Relaxed point defects in LaTiO2N (I212121)

Each is one defect in a periodic cell, named by the atoms that it adds and removes. Nearby atoms may have rearranged, and its site needn't be the most stable one. Unless it was free, the lattice is the bulk crystal's, which may come from another functional.

One O vacancy (La12N12O23Ti12, charge +2), relaxed in r2SCAN:
59
Lattice="0 -5.6289 7.7782 0 5.6289 7.7782 -8.421 2.8145 3.8891" pbc="T T T"
Ti -1.551 -0.125 1.989
O -1.3 0.453 3.856
O -4.233 2.435 3.882
O -2.804 -1.418 5.486
N -0.007 -1.4 5.601
Ti -1.29 0.038 5.797
Ti -4.376 2.82 5.841
N -5.576 1.353 6.104
O -2.784 1.449 6.123
O -8.379 1.518 6.141
La -1.461 -2.752 7.65
O -7.141 5.185 7.743
O -4.168 -2.414 7.766
O -7.072 -0.374 7.77
O -1.458 -0.361 7.764
La -4.177 0.033 7.779
La -6.962 2.75 7.831
La -1.397 2.766 7.757
O -4.238 3.21 7.797
O -1.308 5.298 7.83
O -5.597 1.382 9.446
O -0.004 1.412 9.383
N -2.627 -4.129 9.464
N -2.797 1.437 9.487
Ti -4.032 -2.824 9.697
Ti -7.133 -0.012 9.738
Ti -1.506 -0.002 9.726
Ti -4.13 2.764 9.728
Ti -7.12 5.593 9.69
N -8.418 -1.41 9.941
O -0.031 -1.486 10.033
O -5.628 -1.408 10.017
N -2.835 -1.359 9.994
N -8.419 4.223 10.017
O -5.64 4.2 10.043
N -2.843 4.258 10.01
La -6.919 -2.863 11.527
La -7.04 2.858 11.648
La -1.471 -2.741 11.735
La -4.229 -0.055 11.656
O -7.156 0.322 11.724
O -1.378 0.372 11.664
O -4.23 2.403 11.675
La -1.378 2.805 11.674
La -4.27 5.606 11.676
O -6.975 6.003 11.66
O -2.885 -1.345 13.343
N -5.8 -1.5 13.355
N -5.626 4.195 13.371
Ti -1.286 0.011 13.629
Ti -4.29 2.859 13.586
Ti -6.913 5.63 13.614
Ti -6.861 0.118 13.657
N -5.57 1.369 13.906
O -2.778 1.43 13.931
La -4.131 0.04 15.551
La -7.009 2.81 15.584
O -5.561 1.383 17.169
N -8.416 1.404 17.268

One N vacancy (La12N11O24Ti12, charge +3), loosely relaxed in r2SCAN:
59
Lattice="0 -5.6289 7.7782 0 5.6289 7.7782 -8.421 2.8145 3.8891" pbc="T T T"
Ti -1.515 0.047 1.983
O -0.001 -1.424 2.182
O -1.198 0.444 3.928
O -4.223 2.432 3.879
O -2.807 -1.336 5.459
N -0.07 4.097 5.666
Ti -1.47 -0.136 5.762
Ti -4.279 2.831 5.812
N -5.507 1.338 6.042
O -2.433 1.588 6.067
O -1.354 -0.237 7.73
La -1.374 -2.845 7.812
O -4.193 -2.41 7.779
O -7.076 -0.332 7.78
La -4.198 0.042 7.803
La -6.954 2.708 7.752
O -4.122 3.142 7.776
O -7.261 5.145 7.827
O -1.491 5.266 7.784
La -1.394 2.87 7.898
O -0.011 -4.227 9.309
O -5.531 1.298 9.375
N -2.796 -4.2 9.519
N -8.343 1.545 9.567
N -2.763 1.457 9.563
Ti -6.956 5.772 9.633
Ti -4.082 -2.744 9.708
Ti -7.111 0.004 9.738
Ti -1.482 0.027 9.716
Ti -4.114 2.797 9.737
N -2.816 -1.368 9.938
O -5.646 -1.465 10.029
N -8.418 -1.401 9.979
O -5.921 4.079 9.965
N -2.874 4.266 10.028
La -4.268 -0.022 11.634
La -1.368 2.795 11.606
La -4.326 5.596 11.614
O -7.058 5.885 11.605
La -7.04 -2.775 11.693
La -1.459 -2.732 11.656
O -6.929 0.34 11.691
O -1.309 0.353 11.669
O -4.322 2.441 11.677
La -7.015 2.745 11.774
O -2.896 -1.277 13.274
O -8.397 4.208 13.349
N -5.626 4.192 13.404
N -5.65 -1.464 13.459
Ti -1.297 0.001 13.609
Ti -4.351 2.742 13.635
Ti -6.89 5.607 13.601
Ti -6.944 -0.061 13.657
O -8.411 1.413 13.856
N -5.62 1.365 13.932
O -2.769 1.485 13.909
La -4.066 -0.007 15.466
La -7.051 2.859 15.502
O -5.612 1.331 17.133

One N vacancy (La12N11O24Ti12, charge +1), loosely relaxed in r2SCAN:
59
Lattice="0 -5.6289 7.7782 0 5.6289 7.7782 -8.421 2.8145 3.8891" pbc="T T T"
Ti -1.508 0.019 1.967
O -0.021 -1.436 2.222
O -1.227 0.444 3.902
O -4.225 2.422 3.884
O -2.825 -1.303 5.464
Ti -1.373 -0.082 5.788
Ti -4.283 2.805 5.831
N -5.572 1.381 6.077
O -2.671 1.512 6.114
O -1.36 -0.317 7.747
La -1.351 -2.843 7.821
O -4.24 -2.398 7.785
O -7.073 -0.403 7.778
La -4.161 0.063 7.758
La -6.997 2.749 7.776
La -1.363 2.807 7.836
O -4.148 3.194 7.778
O -7.192 5.171 7.798
O -1.485 5.236 7.775
O -5.551 1.313 9.356
N -2.781 -4.197 9.491
N -2.764 1.441 9.501
N -8.374 1.47 9.505
Ti -4.081 -2.771 9.715
Ti -7.101 -0.019 9.726
Ti -1.494 0.031 9.729
Ti -4.116 2.827 9.733
Ti -7.058 5.704 9.665
N -8.411 -1.412 10.008
N -2.822 -1.378 9.966
O -5.74 4.11 9.999
N -2.857 4.264 10.038
O -5.648 -1.465 10.064
La -4.262 -0.031 11.643
La -1.405 2.838 11.64
La -4.316 5.594 11.611
O -7.057 5.949 11.64
La -7.016 -2.788 11.699
La -1.433 -2.762 11.677
O -6.965 0.382 11.673
O -1.336 0.406 11.671
O -4.237 2.413 11.673
La -7.044 2.813 11.708
O -8.41 -1.429 13.198
O -2.862 -1.301 13.252
O -8.398 4.193 13.3
N -0.044 -1.471 13.386
N -5.633 -1.428 13.412
N -5.626 4.207 13.363
Ti -6.919 -0.037 13.635
Ti -1.303 0.014 13.616
Ti -4.341 2.783 13.625
Ti -6.905 5.613 13.618
O -8.419 1.402 13.906
N -5.599 1.38 13.909
O -2.759 1.494 13.944
La -4.099 0.013 15.507
La -7.034 2.799 15.522
O -5.589 1.287 17.174

One N vacancy (La12N11O24Ti12, charge +2, atomic moments summing to 0.5 μB), relaxed in r2SCAN:
59
Lattice="0 -5.6289 7.7782 0 5.6289 7.7782 -8.421 2.8145 3.8891" pbc="T T T"
Ti -1.51 0.034 1.974
O -0.01 -1.428 2.212
O -1.221 0.456 3.921
O -4.233 2.428 3.881
O -2.798 -1.325 5.463
Ti -1.419 -0.105 5.777
Ti -4.283 2.816 5.821
N -5.544 1.365 6.071
O -2.593 1.536 6.103
O -1.376 -0.299 7.744
La -1.37 -2.845 7.812
O -4.206 -2.403 7.781
O -7.083 -0.374 7.778
La -4.171 0.056 7.776
La -6.971 2.726 7.759
La -1.373 2.829 7.848
O -4.141 3.175 7.78
O -7.216 5.152 7.815
O -1.486 5.246 7.78
O -0.003 -4.235 9.312
O -5.539 1.306 9.366
N -2.793 -4.201 9.506
N -2.76 1.45 9.528
N -8.358 1.503 9.529
Ti -4.086 -2.755 9.709
Ti -7.107 -0.007 9.73
Ti -1.489 0.03 9.722
Ti -4.11 2.818 9.733
Ti -7.014 5.727 9.655
O -5.652 -1.467 10.041
N -8.417 -1.407 9.998
N -2.822 -1.373 9.964
O -5.795 4.102 9.995
N -2.859 4.263 10.035
La -4.268 -0.024 11.636
La -1.386 2.815 11.628
La -4.315 5.602 11.611
O -7.037 5.939 11.632
La -7.028 -2.782 11.696
La -1.445 -2.741 11.661
O -6.95 0.368 11.681
O -1.314 0.381 11.67
O -4.272 2.423 11.677
La -7.031 2.793 11.724
O -2.876 -1.295 13.26
O -8.393 4.2 13.3
N -0.055 -1.498 13.412
N -5.64 -1.44 13.431
N -5.619 4.203 13.384
Ti -6.933 -0.048 13.643
Ti -1.301 0.007 13.614
Ti -4.346 2.759 13.627
Ti -6.894 5.609 13.609
O -8.42 1.403 13.888
N -5.614 1.377 13.925
O -2.767 1.481 13.926
La -4.09 0 15.486
La -7.043 2.824 15.516
O -5.614 1.309 17.156

One La vacancy (La11N12O24Ti12, charge -3), loosely relaxed in r2SCAN:
59
Lattice="0 -5.6289 7.7782 0 5.6289 7.7782 -8.421 2.8145 3.8891" pbc="T T T"
Ti -1.501 -0.054 1.923
O -0.007 -1.376 2.362
O -1.487 0.396 3.901
O -4.085 2.417 3.889
O -2.822 -1.417 5.471
N -0.013 -1.42 5.546
Ti -1.275 -0.024 5.826
Ti -4.348 2.79 5.797
N -0.018 -4.202 5.98
N -5.569 1.372 6.148
O -2.793 1.401 6.208
La -7.028 2.784 7.725
La -1.397 -2.904 7.784
O -4.178 -2.43 7.764
O -7.019 -0.394 7.757
O -1.348 -0.446 7.777
La -4.268 -0.001 7.821
La -1.44 2.767 7.752
O -4.149 3.226 7.773
O -6.991 5.234 7.797
O -1.51 5.223 7.78
O -5.676 1.546 9.348
N -2.875 -4.285 9.441
N -2.865 1.35 9.438
O -0.08 1.485 9.384
O -0.166 -4.005 9.595
Ti -4.101 -2.877 9.74
Ti -7.117 -0.068 9.749
Ti -1.495 -0.044 9.731
Ti -4.112 2.775 9.711
Ti -7.113 5.688 9.771
N -2.711 -1.492 9.949
O -5.438 -1.18 9.882
N -8.405 4.214 9.966
N -2.767 4.182 10.009
O -5.55 4.283 10.078
La -1.342 -2.816 11.623
La -4.18 -0.099 11.675
O -7.055 0.43 11.669
O -1.51 0.4 11.674
O -4.23 2.36 11.656
La -1.378 2.824 11.682
La -7.026 2.886 11.67
La -4.183 5.589 11.671
O -7.03 5.937 11.667
O -2.808 -1.402 13.278
N -0.037 -1.441 13.286
N -5.635 4.215 13.348
N -5.59 -1.385 13.438
Ti -6.907 -0.068 13.583
Ti -1.258 -0.031 13.643
Ti -4.338 2.786 13.613
Ti -6.918 5.69 13.558
N -5.599 1.392 13.867
O -2.798 1.422 13.968
O -8.339 1.567 13.999
La -4.232 0.009 15.529
La -6.989 2.788 15.614
O -5.614 1.427 17.101

One Ti vacancy (La12N12O24Ti11, charge -4), relaxed in r2SCAN:
59
Lattice="0 -5.6289 7.7782 0 5.6289 7.7782 -8.421 2.8145 3.8891" pbc="T T T"
Ti -1.523 0 1.943
O -0.025 -1.396 2.297
O -4.265 2.364 3.732
O -1.47 0.47 3.886
La -4.189 0.048 3.985
La -6.811 2.863 3.985
O -2.77 -1.44 5.466
Ti -1.26 0.008 5.807
N -5.701 1.314 6.163
O -2.724 1.256 6.224
O -4.209 -2.328 7.749
La -4.226 0.137 7.699
La -1.533 2.741 7.693
La -6.807 2.77 7.678
La -1.391 -2.861 7.774
O -7.102 -0.489 7.78
O -1.316 -0.473 7.781
O -6.997 5.189 7.793
O -1.467 5.162 7.779
O -4.26 3.27 7.931
O -0.04 1.385 9.296
N -2.805 -4.233 9.37
O -0.027 -4.225 9.368
N -8.392 1.406 9.372
O -5.612 1.394 9.374
N -2.794 1.415 9.431
Ti -4.096 -2.832 9.693
Ti -7.132 0.003 9.721
Ti -1.506 0.003 9.72
Ti -7.109 5.632 9.722
Ti -4.097 2.834 9.751
N -2.792 -1.414 10.006
N -8.413 4.235 10
N -8.396 -1.4 10.066
O -5.612 -1.39 10.068
O -0.038 -1.378 10.147
N -2.805 4.236 10.073
O -5.613 4.239 10.16
O -6.996 6.073 11.647
La -1.512 -2.737 11.736
La -4.215 -0.142 11.749
O -7.106 0.492 11.66
O -1.324 0.476 11.661
O -4.207 2.327 11.692
La -7.021 2.883 11.673
La -1.387 2.864 11.663
O -2.711 -1.271 13.217
N -5.701 -1.307 13.277
N -5.612 4.208 13.309
Ti -6.929 -0.027 13.613
Ti -1.261 -0.005 13.635
Ti -4.335 2.815 13.609
Ti -6.929 5.664 13.605
N -5.615 1.426 13.91
O -2.777 1.429 13.977
La -4.192 -0.04 15.465
La -7.019 2.752 15.547
O -5.611 1.391 17.057
N -8.405 1.403 17.219

One interstitial O atom (La12N12O25Ti12, charge -2), loosely relaxed in r2SCAN:
61
Lattice="0 -5.6289 7.7782 0 5.6289 7.7782 -8.421 2.8145 3.8891" pbc="T T T"
Ti -1.539 -0.003 1.962
O -0.01 -1.387 2.321
O -1.62 0.275 3.943
O -4.194 2.433 3.89
La -1.49 2.792 3.995
O -2.134 -2.248 5.79
O -3.517 -0.576 5.769
Ti -1.512 -0.195 5.84
Ti -4.336 2.828 5.854
N -0.014 -4.227 6.034
N -5.635 1.42 6.025
N -0.045 1.368 6.002
O -2.698 1.68 6.254
O -4.272 -2.387 7.787
O -6.951 -0.39 7.785
O -1.387 -0.419 7.788
La -4.275 0.113 7.836
La -7.057 2.822 7.768
La -1.383 2.802 7.799
O -4.403 3.197 7.801
O -6.912 5.267 7.788
O -1.279 5.272 7.791
La -1.368 -2.924 7.858
N -2.827 1.415 9.442
O -0.072 1.44 9.429
N -8.307 1.495 9.407
N -2.823 -4.209 9.471
O -5.597 1.406 9.578
Ti -4.135 -2.763 9.745
Ti -7.142 0.044 9.731
Ti -1.537 -0.027 9.737
Ti -4.107 2.818 9.736
Ti -7.216 5.56 9.717
N -2.829 4.227 9.827
N -2.834 -1.395 9.985
O -5.624 -1.4 10.111
O -0.04 -1.408 10.115
O -5.665 4.205 10.102
La -4.363 5.668 11.543
La -7.082 2.824 11.635
La -1.295 2.786 11.556
La -7.029 -2.741 11.7
O -7.19 0.367 11.696
O -1.475 0.4 11.661
O -4.023 2.557 11.714
O -7.117 6.045 11.657
La -4.166 0.041 11.781
O -2.816 -1.416 13.252
N -0.055 -1.438 13.289
N -5.591 -1.35 13.304
N -5.774 4.136 13.29
O -8.398 -1.478 13.453
Ti -1.307 -0.001 13.623
Ti -6.883 0.086 13.633
Ti -4.142 3.004 13.616
Ti -6.915 5.582 13.587
N -5.638 1.471 13.784
O -2.994 1.127 13.996
La -4.282 0.039 15.591
La -6.994 2.763 15.562
O -5.638 1.438 17.212

One interstitial N atom (La12N13O24Ti12, charge +1), relaxed in r2SCAN:
61
Lattice="0 -5.6289 7.7782 0 5.6289 7.7782 -8.421 2.8145 3.8891" pbc="T T T"
Ti -1.493 -0.017 1.894
O -0.025 -1.448 2.272
O -1.526 0.294 3.859
O -4.278 2.315 3.885
La -1.369 2.692 4.053
N 0.001 -1.454 5.46
O -2.808 -1.409 5.726
Ti -4.315 2.841 5.78
Ti -1.266 -0.073 5.852
N -5.644 1.408 6.056
O -2.771 1.424 6.154
La -1.253 -2.899 7.681
O -6.913 -0.426 7.747
O -1.023 -0.321 7.722
La -4.332 0.065 7.666
La -7.03 2.797 7.731
O -4.25 3.206 7.737
O -1.379 5.234 7.733
O -6.867 5.285 7.745
La -1.394 2.783 7.764
N -2.823 -1.379 9.168
N -2.787 -4.161 9.393
N -2.813 1.347 9.394
O -5.648 1.48 9.411
Ti -4.182 -2.904 9.682
Ti -7.071 -0.026 9.677
Ti -1.428 0.083 9.686
Ti -4.104 2.815 9.673
Ti -7.102 5.609 9.703
N -8.392 4.225 9.768
N -2.801 4.214 9.842
N -8.356 -1.44 9.943
O -0.109 -1.536 10.08
O -5.484 -1.289 10.087
O -5.577 4.265 10.054
N -2.778 -1.44 10.388
La -6.958 -2.801 11.621
O -7.133 0.382 11.624
O -4.08 2.504 11.633
La -6.967 2.843 11.597
La -1.415 2.872 11.645
La -4.169 5.56 11.648
O -7.152 5.997 11.646
O -1.347 0.491 11.66
La -4.262 0.096 11.803
O -2.804 -1.415 13.245
N -5.606 4.249 13.243
O -8.372 -1.502 13.301
N -5.602 -1.401 13.295
N -0.001 -1.423 13.297
O -8.405 4.18 13.348
Ti -6.955 0.002 13.589
Ti -1.28 -0.022 13.562
N -5.655 1.4 13.644
Ti -4.337 2.853 13.632
Ti -6.92 5.641 13.572
O -2.828 1.389 13.931
La -4.217 0.032 15.538
La -7.074 2.756 15.486
O -4.591 3.107 15.501
O -5.623 1.434 17.251

One interstitial N atom (La12N13O24Ti12, charge +3), loosely relaxed in r2SCAN:
61
Lattice="0 -5.6289 7.7782 0 5.6289 7.7782 -8.421 2.8145 3.8891" pbc="T T T"
Ti -1.503 0.017 1.931
La -4.173 -0.003 3.886
O -1.373 0.387 3.893
O -4.219 2.447 3.907
La -6.859 2.816 4.182
O -2.801 -1.382 5.508
N -0.015 -1.476 5.588
Ti -1.302 -0.002 5.831
Ti -4.262 2.772 5.899
O -8.394 1.429 6.112
N -5.602 1.413 6.087
N -0.014 1.474 6.058
O -2.797 1.393 6.186
O -1.474 5.245 7.739
O -4.253 -2.447 7.758
O -6.996 -0.381 7.777
O -1.332 -0.38 7.774
La -4.175 0.001 7.779
La -7.028 2.801 7.797
La -1.371 2.767 7.827
O -4.207 3.212 7.8
O -7.05 5.3 7.797
La -4.261 5.667 7.844
La -1.36 -2.808 7.862
O -5.645 1.409 9.441
N -2.798 1.399 9.433
N -2.772 -4.193 9.504
Ti -4.131 -2.816 9.722
Ti -1.503 -0.012 9.736
Ti -7.01 0.066 9.69
Ti -4.049 2.813 9.722
Ti -7.006 5.554 9.756
N -2.772 -1.433 9.916
O -5.645 4.213 10.038
N -2.799 4.229 9.984
O -5.553 -1.326 10.053
La -1.368 -2.816 11.59
La -4.262 -0.038 11.602
O -7.088 0.322 11.644
O -4.149 2.415 11.648
La -7.039 2.82 11.648
La -1.377 2.865 11.616
O -1.515 0.389 11.704
O -7.04 6.013 11.667
O -2.779 -1.459 13.274
O -8.398 -1.41 13.324
N -5.607 4.213 13.331
N -5.562 -1.391 13.439
O -8.396 4.207 13.358
Ti -4.263 2.857 13.541
Ti -6.879 -0.001 13.611
Ti -1.676 0.002 13.613
Ti -6.905 5.628 13.61
N -5.56 1.391 13.761
O -8.399 1.411 13.921
O -2.772 1.465 13.973
La -6.848 2.818 15.257
O -5.541 1.316 17.189
N -8.379 1.66 17.304
N -7.741 2.803 17.501
N -8.373 3.958 17.657

One interstitial N atom (La12N13O24Ti12, charge -1), loosely relaxed in r2SCAN:
61
Lattice="0 -5.6289 7.7782 0 5.6289 7.7782 -8.421 2.8145 3.8891" pbc="T T T"
Ti -1.503 -0.009 1.891
O -0.039 -1.483 2.316
O -1.509 0.315 3.862
O -4.248 2.339 3.891
La -1.403 2.751 3.974
N -0.009 -1.45 5.449
O -2.808 -1.408 5.675
Ti -1.265 -0.06 5.833
Ti -4.317 2.833 5.796
N -5.666 1.428 6.027
O -2.788 1.421 6.172
La -1.282 -2.864 7.747
O -6.902 -0.421 7.748
O -1.031 -0.273 7.707
La -4.311 0.033 7.745
La -7.032 2.797 7.711
O -4.301 3.234 7.747
O -1.331 5.204 7.743
O -6.846 5.27 7.746
La -1.378 2.739 7.767
N -2.802 -1.415 9.064
N -2.774 -4.199 9.401
N -2.823 1.376 9.396
O -5.665 1.494 9.415
Ti -4.108 -2.792 9.683
Ti -7.102 -0.03 9.679
Ti -1.503 -0.037 9.687
Ti -4.098 2.804 9.671
Ti -7.101 5.613 9.692
N -8.371 4.213 9.782
N -8.34 -1.458 9.92
N -2.806 4.214 9.861
O -0.084 -1.542 10.039
O -5.519 -1.295 10.057
O -5.579 4.29 10.088
N -2.805 -1.414 10.449
La -6.939 -2.814 11.607
O -7.141 0.382 11.621
O -4.101 2.501 11.636
La -6.965 2.847 11.608
La -1.429 2.835 11.649
La -4.175 5.59 11.643
La -4.2 0.07 11.742
O -1.367 0.461 11.668
O -7.182 6.001 11.652
N -5.597 4.258 13.24
O -8.357 -1.52 13.313
N -5.586 -1.392 13.263
O -2.797 -1.418 13.306
O -8.402 4.156 13.365
Ti -6.914 -0.002 13.576
Ti -1.275 -0.031 13.575
Ti -4.341 2.856 13.619
Ti -6.925 5.644 13.575
N -5.666 1.414 13.675
O -2.825 1.389 13.947
La -4.224 0.067 15.546
La -7.081 2.765 15.478
O -4.588 3.081 15.492
N -8.417 1.392 17.165
O -5.618 1.449 17.274

One interstitial N atom (La12N13O24Ti12, charge -3), loosely relaxed in r2SCAN:
61
Lattice="0 -5.6289 7.7782 0 5.6289 7.7782 -8.421 2.8145 3.8891" pbc="T T T"
Ti -1.516 0.022 1.953
O -1.292 0.404 3.908
O -4.349 2.448 3.889
O -2.98 -1.079 5.516
Ti -4.316 2.831 5.833
Ti -1.264 0.035 5.85
O -8.36 1.539 6.038
N -5.554 1.378 6.159
O -2.781 1.463 6.232
N -0.022 1.467 6.186
La -4.146 -0.011 7.674
La -1.457 2.864 7.706
O -4.087 -2.491 7.773
O -7.125 -0.332 7.778
O -1.422 -0.35 7.813
La -7.002 2.763 7.765
O -4.18 3.229 7.804
O -7.073 5.217 7.818
O -1.571 5.352 7.753
La -1.261 -2.748 7.898
La -4.347 5.606 7.949
O -5.591 1.442 9.364
O -0.021 1.461 9.365
N -2.816 1.414 9.474
N -8.399 1.456 9.53
N -2.817 -4.209 9.603
Ti -4.076 -2.798 9.727
Ti -7.111 -0.025 9.745
Ti -1.511 0.052 9.735
Ti -4.107 2.784 9.735
Ti -7.184 5.735 9.755
O -5.57 -1.377 9.937
N -2.792 -1.39 10.015
N -2.789 4.228 10.007
N -8.26 -1.456 10.051
O -0.031 -1.393 10.069
O -5.598 4.228 10.053
La -4.258 -0.092 11.617
La -7.057 -2.784 11.705
La -1.35 -2.757 11.68
O -6.926 0.434 11.688
O -1.37 0.438 11.673
O -4.263 2.409 11.681
La -6.951 2.901 11.692
La -1.345 2.933 11.656
La -4.251 5.609 11.67
O -6.906 6.044 11.685
O -2.671 -1.643 13.214
O -8.416 -1.394 13.275
N -5.621 -1.406 13.423
N -5.633 4.203 13.421
Ti -1.551 0.261 13.632
Ti -4.071 2.62 13.646
Ti -6.862 5.566 13.613
Ti -6.887 0.084 13.67
O -3.548 0.569 13.712
N -2.121 2.223 13.699
N -5.758 1.505 13.988
La -7.044 2.836 15.624
O -5.635 1.447 17.158
N -8.414 1.465 17.326

One interstitial N atom (La12N13O24Ti12, charge +2, atomic moments summing to 0.8 μB), loosely relaxed in r2SCAN:
61
Lattice="0 -5.6289 7.7782 0 5.6289 7.7782 -8.421 2.8145 3.8891" pbc="T T T"
Ti -1.513 0.014 1.938
La -4.19 -0.003 3.879
O -1.373 0.392 3.897
O -4.212 2.443 3.903
La -6.906 2.829 4.164
O -2.802 -1.387 5.497
N -0.017 -1.475 5.586
Ti -1.304 -0.001 5.832
Ti -4.264 2.783 5.885
O -8.401 1.425 6.119
N -5.602 1.418 6.086
N -0.013 1.468 6.061
O -2.798 1.396 6.191
La -1.355 -2.822 7.848
O -4.249 -2.44 7.761
O -6.976 -0.372 7.774
O -1.337 -0.387 7.77
La -4.194 0.006 7.785
La -7.021 2.791 7.8
La -1.372 2.771 7.815
O -4.205 3.22 7.796
O -1.499 5.23 7.764
O -7.047 5.269 7.788
O -5.649 1.416 9.428
N -2.808 1.405 9.417
N -2.772 -4.192 9.5
Ti -4.131 -2.816 9.722
Ti -7.028 0.042 9.706
Ti -1.515 -0.011 9.729
Ti -4.062 2.813 9.721
Ti -7.025 5.576 9.742
N -2.774 -1.435 9.918
O -5.653 4.207 10.047
N -2.809 4.227 10.003
O -5.541 -1.316 10.064
La -1.36 -2.801 11.601
La -4.232 -0.04 11.63
La -7.027 2.828 11.648
La -1.381 2.857 11.627
O -7.079 0.353 11.658
O -1.539 0.401 11.677
O -4.158 2.409 11.652
O -7.025 6.009 11.667
O -8.407 -1.406 13.321
O -2.773 -1.44 13.281
N -5.606 4.211 13.33
N -5.559 -1.387 13.422
O -8.402 4.208 13.352
Ti -6.876 -0.001 13.614
Ti -1.566 0.002 13.613
Ti -4.266 2.848 13.557
Ti -6.901 5.629 13.609
N -5.562 1.391 13.783
O -8.408 1.407 13.919
O -2.766 1.448 13.962
La -6.902 2.808 15.284
La -4.231 0.042 15.592
O -5.53 1.301 17.178
N -8.38 1.61 17.269
N -7.694 2.799 17.505
N -8.369 4.009 17.691

One interstitial N atom (La12N13O24Ti12, charge +4, atomic moments summing to 0.8 μB), loosely relaxed in r2SCAN:
61
Lattice="0 -5.6289 7.7782 0 5.6289 7.7782 -8.421 2.8145 3.8891" pbc="T T T"
Ti -1.498 0.011 1.911
La -4.139 0.008 3.91
O -1.363 0.362 3.887
O -4.219 2.449 3.908
La -6.825 2.804 4.189
O -2.788 -1.389 5.517
Ti -1.294 0 5.834
Ti -4.259 2.763 5.911
O -8.391 1.422 6.105
N -5.601 1.412 6.086
O -2.788 1.396 6.17
O -1.47 5.232 7.715
O -4.251 -2.444 7.757
O -6.998 -0.383 7.787
O -1.328 -0.363 7.782
La -4.139 -0.003 7.756
La -1.355 2.746 7.828
La -7.027 2.818 7.767
O -4.199 3.209 7.801
O -7.048 5.307 7.803
La -1.384 -2.773 7.872
La -4.283 5.669 7.856
O -5.627 1.397 9.444
N -2.784 1.408 9.443
N -2.777 -4.198 9.504
N -8.417 1.348 9.478
Ti -4.141 -2.816 9.72
Ti -6.978 0.106 9.685
Ti -4.035 2.813 9.721
Ti -1.501 -0.008 9.755
Ti -6.977 5.518 9.762
N -2.779 -1.43 9.923
N -8.416 4.279 9.948
O -5.626 4.231 10.032
N -2.786 4.223 9.976
O -5.598 -1.375 10.066
La -1.379 -2.858 11.574
La -4.275 -0.032 11.588
O -7.088 0.314 11.644
O -4.148 2.424 11.646
La -1.367 2.879 11.613
O -1.501 0.396 11.729
La -7.031 2.812 11.674
O -7.039 6.015 11.658
O -2.785 -1.455 13.255
O -8.405 -1.409 13.32
N -5.599 4.215 13.337
N -5.561 -1.392 13.44
O -8.389 4.203 13.364
Ti -4.257 2.864 13.533
Ti -6.885 -0.002 13.613
Ti -1.745 0.002 13.616
Ti -6.901 5.628 13.608
N -5.564 1.394 13.755
O -8.41 1.403 13.917
O -2.786 1.453 13.989
La -6.823 2.82 15.246
O -5.595 1.369 17.179
N -8.37 1.649 17.296
N -7.9 2.81 17.495
N -8.369 3.977 17.676

One interstitial N atom (La12N13O24Ti12, charge -2, atomic moments summing to 0.8 μB), loosely relaxed in r2SCAN:
61
Lattice="0 -5.6289 7.7782 0 5.6289 7.7782 -8.421 2.8145 3.8891" pbc="T T T"
Ti -1.514 0.019 1.954
O -1.309 0.406 3.902
O -4.327 2.449 3.892
La -7.022 2.841 3.926
O -2.962 -1.12 5.493
N -0.032 -1.406 5.63
Ti -1.288 0.01 5.845
Ti -4.304 2.841 5.838
O -8.383 1.503 6.072
N -5.581 1.407 6.15
O -2.797 1.442 6.232
N -0.017 1.446 6.158
La -4.164 0.014 7.699
La -1.453 2.845 7.706
O -4.119 -2.457 7.779
O -1.43 -0.364 7.81
O -7.122 -0.347 7.781
La -7.019 2.777 7.772
O -4.177 3.23 7.803
O -7.057 5.235 7.81
O -1.536 5.331 7.759
La -4.33 5.617 7.947
La -1.253 -2.759 7.951
O -5.621 1.454 9.367
O -0.021 1.455 9.367
N -2.822 1.418 9.496
N -2.801 -4.197 9.57
Ti -4.08 -2.79 9.731
Ti -7.124 -0.026 9.743
Ti -1.506 0.044 9.735
Ti -4.12 2.799 9.733
Ti -7.177 5.714 9.753
O -5.567 -1.364 9.962
N -2.789 -1.391 10.017
O -0.035 -1.41 10.049
O -5.601 4.248 10.045
N -2.796 4.234 10.002
N -8.263 -1.471 10.063
La -4.239 -0.067 11.614
La -1.361 2.911 11.602
La -1.352 -2.764 11.687
O -6.946 0.439 11.688
O -1.343 0.433 11.671
O -4.281 2.427 11.677
La -6.966 2.907 11.686
La -4.25 5.617 11.669
O -6.928 6.038 11.686
O -2.659 -1.638 13.232
O -8.387 -1.41 13.286
N -5.578 -1.366 13.418
N -5.622 4.222 13.422
Ti -1.454 0.19 13.636
Ti -4.155 2.711 13.64
Ti -6.869 5.591 13.616
Ti -6.873 0.084 13.662
O -3.448 0.637 13.713
N -2.21 2.144 13.72
N -5.742 1.526 13.966
La -7.042 2.832 15.619
O -5.628 1.448 17.17
N -8.413 1.461 17.322
